Relaxed structures from a DFT study of interstitial Cu at the 90° Shockley partial in Ge (Fd-3m)

They can include metastable forms and reference structures, such as a clean host or a free molecule. Learned potentials proposed many of the starting structures, and made any amorphous part.

The defect in the dipole's cell (CuGe576, charge -1), relaxed in r2SCAN:
577
Lattice="19.6782 -19.7375 0.0104 21.9969 19.7375 -0.0297 0 0 16.0607" pbc="T T T"
Ge 20.513 -16.854 0.027
Ge 22.792 -16.017 0.023
Ge 15.735 -13.563 0.016
Ge 22.699 -13.559 0.014
Ge 18.054 -12.738 0.016
Ge 24.976 -12.692 0.01
Ge 11.005 -10.292 0.022
Ge 18.02 -10.271 0.012
Ge 24.948 -10.25 0.003
Ge 20.342 -9.451 0.009
Ge 20.371 -6.989 0.01
Ge 15.73 -6.158 0.004
Ge 22.694 -6.165 0.003
Ge 29.574 -6.19 0.01
Ge 8.613 -6.142 0.013
Ge 8.529 -3.666 0.002
Ge 15.833 -3.688 0.005
Ge 22.797 -3.704 0.006
Ge 29.605 -3.744 0.012
Ge 3.837 -2.878 0.028
Ge 18.205 -2.878 0.003
Ge 25.125 -2.877 -0.006
Ge 18.521 -0.425 0.009
Ge 20.855 0.417 -0.009
Ge 35.524 2.828 0.002
Ge 7.673 2.916 -0.001
Ge 21.152 2.87 0.001
Ge 14.358 3.019 0.018
Ge 30.611 3.581 0.022
Ge 23.5 3.701 -0.002
Ge 37.829 3.708 -0.001
Ge 16.661 3.765 0.002
Ge 30.646 6.086 0.006
Ge 16.722 6.201 0.003
Ge 23.61 6.163 -0.002
Ge 32.993 6.942 -0.008
Ge 19.027 7.009 -0.004
Ge 25.952 6.974 0
Ge 25.982 9.443 -0.003
Ge 19.047 9.458 -0.003
Ge 14.461 10.254 0.015
Ge 21.354 10.278 -0.006
Ge 28.316 10.26 0.007
Ge 14.435 12.686 0.042
Ge 21.319 12.734 -0.006
Ge 28.29 12.739 -0.004
Ge 23.624 13.563 -0.008
Ge 23.53 16.022 -0.009
Ge 18.902 16.836 -0.018
Ge 31.92 -2.992 0.124
Ge 3.525 -0.414 0.108
Ge 1.173 0.421 0.059
Ge 7.951 0.447 0.078
Ge 13.923 0.642 0.278
Ge 32.483 -0.651 0.647
Ge 11.606 0.65 1.31
Ge 34.789 -0.625 1.704
Ge 11.043 3.002 1.845
Ge 12.198 -6.08 1.946
Ge 12.235 -3.575 1.879
Ge 8.717 7.068 1.938
Ge 17.046 -16.853 2.027
Ge 19.341 -16.014 2.03
Ge 19.234 -13.557 2.023
Ge 26.127 -13.527 2.001
Ge 14.502 -12.796 2.021
Ge 21.537 -12.731 2.018
Ge 14.499 -10.299 2.013
Ge 21.502 -10.274 2.013
Ge 28.377 -10.248 1.98
Ge 16.838 -9.465 2.022
Ge 30.691 -9.494 1.997
Ge 9.836 -9.431 2.027
Ge 23.805 -9.439 2.012
Ge 30.682 -7.075 2
Ge 16.872 -6.985 2.024
Ge 23.831 -6.988 2.009
Ge 9.844 -6.923 2.017
Ge 19.215 -6.172 2.019
Ge 26.14 -6.168 1.999
Ge 5.038 -3.69 2.04
Ge 19.32 -3.704 2.024
Ge 26.229 -3.715 2
Ge 35.222 -3.014 1.993
Ge 21.666 -2.876 2.01
Ge 28.541 -2.91 2.028
Ge 7.359 -2.825 2.049
Ge 14.679 -2.814 1.99
Ge 21.943 -0.421 2.005
Ge 28.773 -0.445 1.951
Ge 17.493 0.424 2.04
Ge 24.304 0.409 1.953
Ge 39.374 0.421 1.995
Ge 4.27 2.886 2.024
Ge 17.72 2.881 2.015
Ge 24.65 2.86 1.997
Ge 34.167 3.53 1.996
Ge 20.041 3.706 2.011
Ge 27.042 3.652 1.992
Ge 6.514 3.768 1.987
Ge 13.273 3.898 1.999
Ge 27.125 6.131 2
Ge 34.156 6.053 1.992
Ge 20.146 6.164 2.006
Ge 13.3 6.303 2.009
Ge 29.488 6.924 2.03
Ge 15.611 7.034 2.011
Ge 22.467 6.993 2.006
Ge 29.507 9.428 2.012
Ge 15.613 9.46 2.018
Ge 22.5 9.455 2.006
Ge 17.904 10.285 2.004
Ge 24.822 10.279 2.004
Ge 17.864 12.73 1.999
Ge 24.797 12.746 2.004
Ge 20.154 13.557 1.999
Ge 27.118 13.579 2.006
Ge 20.054 16.007 1.992
Ge 22.334 16.848 1.994
Ge 22.025 19.312 2.007
Ge 32.972 -6.284 2.085
Ge 32.958 -3.862 2.133
Ge 15.179 -0.383 2.087
Ge 4.691 0.437 2.107
Ge 31.701 2.758 2.091
Ge 7.098 -0.353 2.211
Ge 31.073 0.35 2.341
Ge 11.743 -0.355 3.614
Ge 35.773 0.354 3.813
Ge 11.131 -2.763 3.913
Ge 38.184 -0.436 3.944
Ge 27.662 0.375 3.95
Ge 9.89 3.855 3.867
Ge 9.875 6.278 3.922
Ge 20.511 -16.852 4.038
Ge 22.79 -16.011 4.037
Ge 15.725 -13.584 4.024
Ge 22.689 -13.56 4.027
Ge 18.046 -12.75 4.027
Ge 24.977 -12.729 4.018
Ge 11.004 -10.302 4.028
Ge 18.019 -10.283 4.024
Ge 24.937 -10.286 4.015
Ge 20.341 -9.461 4.021
Ge 27.229 -9.467 3.996
Ge 13.333 -9.429 4.011
Ge 20.373 -6.999 4.019
Ge 27.23 -7.04 4.005
Ge 13.35 -6.924 3.989
Ge 29.54 -6.309 4.003
Ge 22.692 -6.167 4.016
Ge 8.682 -6.053 4.035
Ge 15.711 -6.131 4.03
Ge 29.564 -3.904 4.01
Ge 36.328 -3.763 4.035
Ge 22.795 -3.709 4.011
Ge 15.786 -3.649 4.038
Ge 8.673 -3.534 4.029
Ge 3.801 -2.886 4.036
Ge 18.179 -2.863 4.033
Ge 25.115 -2.883 4.003
Ge 3.477 -0.422 4.046
Ge 25.343 -0.426 3.986
Ge 1.144 0.422 4.024
Ge 20.858 0.416 4.045
Ge 28.158 2.809 4.032
Ge 35.485 2.824 3.977
Ge 14.295 2.91 3.984
Ge 21.162 2.871 4.017
Ge 7.627 3.015 4.021
Ge 16.608 3.712 4.019
Ge 23.511 3.699 4.006
Ge 37.808 3.685 3.994
Ge 16.7 6.165 4.018
Ge 23.621 6.165 4.009
Ge 32.995 6.926 4.009
Ge 19.009 6.986 4.012
Ge 25.965 6.982 4.005
Ge 12.162 7.072 4.013
Ge 19.036 9.439 4.008
Ge 12.153 9.49 4.016
Ge 26.002 9.46 4.007
Ge 14.468 10.242 4.032
Ge 21.34 10.272 4.012
Ge 28.341 10.294 4.012
Ge 21.305 12.73 4.009
Ge 28.34 12.791 4.008
Ge 16.716 13.53 4.016
Ge 23.608 13.555 4.007
Ge 23.503 16.013 4.003
Ge 18.901 16.848 3.998
Ge 31.796 -3.013 4.145
Ge 18.49 -0.409 4.095
Ge 14.037 0.447 4.067
Ge 30.6 3.579 4.124
Ge 30.64 6.081 4.067
Ge 14.45 12.662 4.059
Ge 8.066 0.629 4.309
Ge 31.224 -0.654 4.617
Ge 10.369 0.645 5.353
Ge 28.937 -0.65 5.747
Ge 34.885 -0.435 5.937
Ge 10.928 2.986 5.875
Ge 17.013 -16.866 6.04
Ge 19.317 -16.031 6.042
Ge 19.221 -13.57 6.038
Ge 26.123 -13.512 6.04
Ge 14.552 -12.743 6.032
Ge 21.526 -12.744 6.036
Ge 14.526 -10.264 6.017
Ge 21.49 -10.287 6.032
Ge 28.383 -10.261 5.998
Ge 23.793 -9.459 6.022
Ge 30.683 -9.463 6.031
Ge 9.836 -9.444 6.038
Ge 16.859 -9.447 6.029
Ge 16.889 -6.977 6.025
Ge 23.813 -7.011 6.023
Ge 30.676 -7.044 6.035
Ge 9.843 -6.938 6.037
Ge 19.231 -6.167 6.026
Ge 26.118 -6.205 6.013
Ge 12.19 -6.092 6.013
Ge 26.175 -3.767 6.013
Ge 5.019 -3.711 6.031
Ge 19.341 -3.705 6.026
Ge 12.22 -3.589 5.989
Ge 28.477 -3.026 5.991
Ge 21.689 -2.874 6.024
Ge 35.157 -2.909 6.017
Ge 7.319 -2.822 6.023
Ge 21.986 -0.421 6.038
Ge 24.324 0.418 6.021
Ge 39.331 0.405 5.972
Ge 4.269 2.898 6.033
Ge 17.705 2.873 6.03
Ge 24.636 2.872 6.022
Ge 13.237 3.747 6.001
Ge 20.036 3.699 6.021
Ge 27.009 3.681 6.021
Ge 34.306 3.667 6.02
Ge 6.519 3.791 6.045
Ge 34.228 6.143 6.012
Ge 13.27 6.192 6.006
Ge 20.142 6.161 6.02
Ge 27.111 6.152 6.021
Ge 8.732 7.045 5.956
Ge 15.577 6.992 6.026
Ge 22.467 6.985 6.016
Ge 29.465 6.961 6.045
Ge 15.595 9.43 6.038
Ge 22.499 9.447 6.016
Ge 29.497 9.449 6.027
Ge 17.894 10.253 6.016
Ge 24.821 10.267 6.015
Ge 17.865 12.696 6.011
Ge 24.79 12.734 6.011
Ge 20.146 13.559 6.014
Ge 27.108 13.561 6.013
Ge 20.054 16.018 6.013
Ge 22.337 16.853 6.013
Ge 22.029 19.319 5.998
Ge 32.977 -6.272 6.067
Ge 32.945 -3.854 6.109
Ge 14.63 -2.814 6.071
Ge 6.809 -0.383 6.13
Ge 4.507 0.432 6.074
Ge 17.313 0.43 6.101
Ge 31.98 2.805 6.102
Ge 14.889 -0.346 6.21
Ge 32.577 0.388 6.305
Ge 10.231 -0.389 7.628
Ge 10.852 -2.802 7.92
Ge 27.979 0.33 7.867
Ge 9.889 3.842 7.914
Ge 22.783 -16.021 8.049
Ge 15.735 -13.566 8.048
Ge 22.692 -13.564 8.043
Ge 18.054 -12.738 8.049
Ge 24.97 -12.698 8.038
Ge 11.007 -10.296 8.047
Ge 18.022 -10.27 8.043
Ge 24.941 -10.258 8.033
Ge 13.345 -9.455 8.027
Ge 20.343 -9.449 8.04
Ge 27.241 -9.443 8.005
Ge 13.377 -6.966 8.004
Ge 20.375 -6.986 8.04
Ge 27.256 -7.007 8.02
Ge 15.731 -6.158 8.035
Ge 22.7 -6.162 8.034
Ge 29.559 -6.215 8.038
Ge 8.612 -6.143 8.042
Ge 29.581 -3.78 8.035
Ge 36.314 -3.785 8
Ge 8.529 -3.666 8.032
Ge 15.833 -3.689 8.035
Ge 22.808 -3.699 8.035
Ge 18.205 -2.878 8.034
Ge 25.142 -2.874 8.025
Ge 18.521 -0.425 8.041
Ge 25.537 -0.43 7.965
Ge 38.309 -0.432 8.022
Ge 20.857 0.417 8.024
Ge 35.991 0.393 7.952
Ge 28.213 2.803 7.984
Ge 35.516 2.835 8.037
Ge 7.673 2.917 8.028
Ge 21.153 2.87 8.032
Ge 14.357 3.019 8.05
Ge 30.622 3.585 8.048
Ge 23.501 3.7 8.031
Ge 37.825 3.704 8.034
Ge 16.66 3.766 8.035
Ge 30.651 6.087 8.034
Ge 16.72 6.202 8.035
Ge 23.61 6.162 8.028
Ge 9.865 6.264 7.966
Ge 32.999 6.937 8.019
Ge 12.164 7.039 8.008
Ge 19.025 7.009 8.028
Ge 25.953 6.972 8.031
Ge 25.983 9.442 8.028
Ge 12.157 9.46 8.013
Ge 19.046 9.457 8.028
Ge 14.458 10.256 8.045
Ge 21.351 10.282 8.022
Ge 28.316 10.259 8.038
Ge 21.316 12.737 8.019
Ge 28.29 12.738 8.027
Ge 16.714 13.515 8.008
Ge 23.62 13.565 8.02
Ge 23.526 16.025 8.019
Ge 18.889 16.838 8.019
Ge 20.501 -16.857 8.052
Ge 31.877 -3.013 8.131
Ge 3.832 -2.877 8.053
Ge 3.503 -0.414 8.117
Ge 1.138 0.415 8.069
Ge 7.952 0.449 8.106
Ge 14.429 12.687 8.071
Ge 13.917 0.642 8.309
Ge 32.423 -0.666 8.524
Ge 11.602 0.651 9.344
Ge 34.676 -0.636 9.74
Ge 12.234 -3.577 9.908
Ge 11.041 3.004 9.876
Ge 26.124 -13.529 10.031
Ge 21.537 -12.733 10.049
Ge 14.503 -10.299 10.044
Ge 21.503 -10.275 10.044
Ge 28.374 -10.25 10.01
Ge 30.687 -9.495 10.03
Ge 23.806 -9.439 10.043
Ge 30.675 -7.077 10.033
Ge 23.835 -6.986 10.041
Ge 9.844 -6.927 10.045
Ge 19.22 -6.169 10.049
Ge 26.145 -6.168 10.031
Ge 12.198 -6.083 9.977
Ge 26.243 -3.713 10.035
Ge 35.205 -3.005 10.023
Ge 21.677 -2.875 10.04
Ge 14.678 -2.815 10.021
Ge 28.869 -0.453 10.011
Ge 21.97 -0.42 10.024
Ge 24.348 0.403 9.972
Ge 39.382 0.41 10.039
Ge 4.265 2.885 10.05
Ge 17.719 2.881 10.045
Ge 24.663 2.857 10.024
Ge 34.183 3.541 10.041
Ge 27.058 3.641 10.017
Ge 20.041 3.706 10.041
Ge 6.509 3.767 10.014
Ge 13.271 3.899 10.029
Ge 27.131 6.124 10.026
Ge 34.163 6.058 10.024
Ge 20.146 6.164 10.035
Ge 13.298 6.305 10.04
Ge 15.608 7.037 10.042
Ge 22.467 6.994 10.034
Ge 8.715 7.067 9.968
Ge 29.508 9.424 10.042
Ge 15.61 9.464 10.049
Ge 22.5 9.456 10.033
Ge 17.902 10.284 10.034
Ge 24.822 10.279 10.032
Ge 17.863 12.728 10.028
Ge 24.795 12.746 10.031
Ge 20.154 13.552 10.025
Ge 27.116 13.58 10.034
Ge 20.058 15.999 10.018
Ge 22.334 16.846 10.023
Ge 22.027 19.309 10.035
Ge 17.043 -16.863 10.064
Ge 19.336 -16.018 10.062
Ge 19.235 -13.56 10.054
Ge 14.508 -12.795 10.055
Ge 16.841 -9.463 10.053
Ge 9.839 -9.437 10.057
Ge 16.875 -6.983 10.054
Ge 32.961 -6.278 10.112
Ge 32.942 -3.856 10.149
Ge 5.035 -3.689 10.068
Ge 19.327 -3.702 10.052
Ge 28.561 -2.914 10.064
Ge 7.356 -2.826 10.077
Ge 15.176 -0.384 10.116
Ge 4.675 0.434 10.126
Ge 17.489 0.424 10.069
Ge 31.732 2.771 10.116
Ge 29.494 6.918 10.061
Ge 7.088 -0.354 10.232
Ge 31.215 0.346 10.388
Ge 11.742 -0.356 11.644
Cu 33.366 -0.146 11.704
Ge 35.893 0.379 11.81
Ge 11.131 -2.765 11.943
Ge 9.887 3.857 11.896
Ge 24.978 -12.729 12.049
Ge 24.939 -10.285 12.046
Ge 27.231 -9.465 12.026
Ge 13.335 -9.429 12.041
Ge 27.232 -7.038 12.039
Ge 13.351 -6.924 12.019
Ge 29.542 -6.301 12.04
Ge 22.696 -6.165 12.047
Ge 22.803 -3.707 12.043
Ge 25.127 -2.884 12.037
Ge 38.285 -0.454 12.039
Ge 25.368 -0.428 12.016
Ge 27.69 0.371 11.978
Ge 35.484 2.831 12.031
Ge 14.293 2.909 12.013
Ge 21.165 2.871 12.044
Ge 7.622 3.016 12.049
Ge 16.606 3.712 12.048
Ge 23.515 3.697 12.031
Ge 37.809 3.683 12.033
Ge 16.699 6.166 12.047
Ge 23.622 6.165 12.035
Ge 9.873 6.279 11.953
Ge 33.001 6.926 12.042
Ge 19.009 6.985 12.041
Ge 25.968 6.978 12.03
Ge 12.161 7.074 12.044
Ge 19.036 9.438 12.037
Ge 12.154 9.493 12.048
Ge 26.002 9.458 12.034
Ge 21.34 10.27 12.04
Ge 28.342 10.293 12.042
Ge 21.306 12.727 12.037
Ge 28.338 12.79 12.036
Ge 16.719 13.538 12.042
Ge 23.609 13.553 12.036
Ge 23.505 16.011 12.033
Ge 18.932 16.835 12.033
Ge 20.513 -16.856 12.068
Ge 22.791 -16.012 12.067
Ge 15.733 -13.586 12.058
Ge 22.691 -13.561 12.057
Ge 18.051 -12.749 12.059
Ge 11.006 -10.302 12.06
Ge 18.024 -10.282 12.055
Ge 20.344 -9.459 12.052
Ge 20.377 -6.997 12.05
Ge 8.682 -6.056 12.063
Ge 15.713 -6.13 12.059
Ge 29.574 -3.894 12.055
Ge 36.343 -3.753 12.051
Ge 15.788 -3.648 12.067
Ge 8.671 -3.534 12.057
Ge 3.802 -2.887 12.065
Ge 18.183 -2.863 12.061
Ge 3.481 -0.422 12.075
Ge 18.497 -0.409 12.117
Ge 1.154 0.418 12.052
Ge 14.035 0.446 12.096
Ge 20.868 0.415 12.063
Ge 28.169 2.806 12.062
Ge 30.648 6.074 12.102
Ge 14.466 10.252 12.063
Ge 14.448 12.675 12.087
Ge 31.817 -3.006 12.187
Ge 30.613 3.567 12.154
Ge 8.055 0.628 12.335
Ge 31.179 -0.668 12.765
Ge 10.363 0.642 13.378
Ge 28.872 -0.62 13.859
Ge 34.924 -0.435 13.931
Ge 10.924 2.984 13.904
Ge 14.527 -10.262 14.047
Ge 28.385 -10.257 14.029
Ge 26.115 -6.207 14.046
Ge 12.191 -6.091 14.043
Ge 12.22 -3.588 14.018
Ge 28.475 -3.011 14.031
Ge 35.18 -2.909 14.038
Ge 24.314 0.42 14.038
Ge 39.43 0.418 14.02
Ge 24.634 2.873 14.049
Ge 13.234 3.744 14.03
Ge 20.037 3.698 14.049
Ge 27.008 3.684 14.046
Ge 13.269 6.19 14.035
Ge 20.143 6.16 14.048
Ge 27.11 6.154 14.05
Ge 8.732 7.048 13.988
Ge 22.469 6.983 14.044
Ge 22.5 9.445 14.045
Ge 17.895 10.253 14.045
Ge 24.822 10.265 14.043
Ge 17.868 12.697 14.036
Ge 24.79 12.732 14.041
Ge 20.153 13.549 14.048
Ge 27.109 13.561 14.043
Ge 20.069 16.001 14.046
Ge 22.349 16.851 14.046
Ge 17.029 -16.865 14.075
Ge 19.328 -16.029 14.077
Ge 19.228 -13.57 14.07
Ge 26.124 -13.511 14.071
Ge 14.553 -12.741 14.061
Ge 21.53 -12.743 14.067
Ge 21.491 -10.287 14.063
Ge 23.793 -9.46 14.053
Ge 30.685 -9.459 14.064
Ge 9.837 -9.443 14.07
Ge 16.86 -9.446 14.059
Ge 16.89 -6.977 14.055
Ge 23.812 -7.013 14.055
Ge 30.68 -7.038 14.069
Ge 9.842 -6.938 14.067
Ge 32.98 -6.266 14.104
Ge 19.232 -6.166 14.056
Ge 26.177 -3.772 14.052
Ge 32.966 -3.844 14.149
Ge 5.018 -3.711 14.062
Ge 19.342 -3.705 14.055
Ge 21.688 -2.873 14.052
Ge 7.319 -2.823 14.053
Ge 14.632 -2.814 14.101
Ge 21.981 -0.42 14.061
Ge 4.505 0.43 14.11
Ge 17.318 0.429 14.127
Ge 31.988 2.803 14.149
Ge 4.271 2.898 14.065
Ge 17.706 2.873 14.058
Ge 34.309 3.68 14.059
Ge 6.52 3.792 14.077
Ge 34.228 6.151 14.051
Ge 15.575 6.992 14.055
Ge 29.465 6.959 14.074
Ge 15.594 9.432 14.066
Ge 29.498 9.449 14.057
Ge 22.091 19.322 14.055
Ge 6.808 -0.384 14.163
Ge 14.893 -0.346 14.236
Ge 32.617 0.391 14.436
Ge 10.23 -0.388 15.656
Ge 27.863 0.357 15.915
Ge 36.046 0.394 15.936
Ge 9.889 3.842 15.945
Ge 27.249 -9.432 16.037
Ge 13.376 -6.965 16.034
Ge 36.327 -3.788 16.028
Ge 10.852 -2.801 15.95
Ge 25.467 -0.428 16.009
Ge 38.354 -0.432 16.022
Ge 28.191 2.816 16.023
Ge 9.866 6.264 15.996
Ge 12.165 7.038 16.038
Ge 12.16 9.458 16.042
Ge 16.72 13.514 16.035
Ge 13.343 -9.454 16.057
Ge 27.267 -6.992 16.051
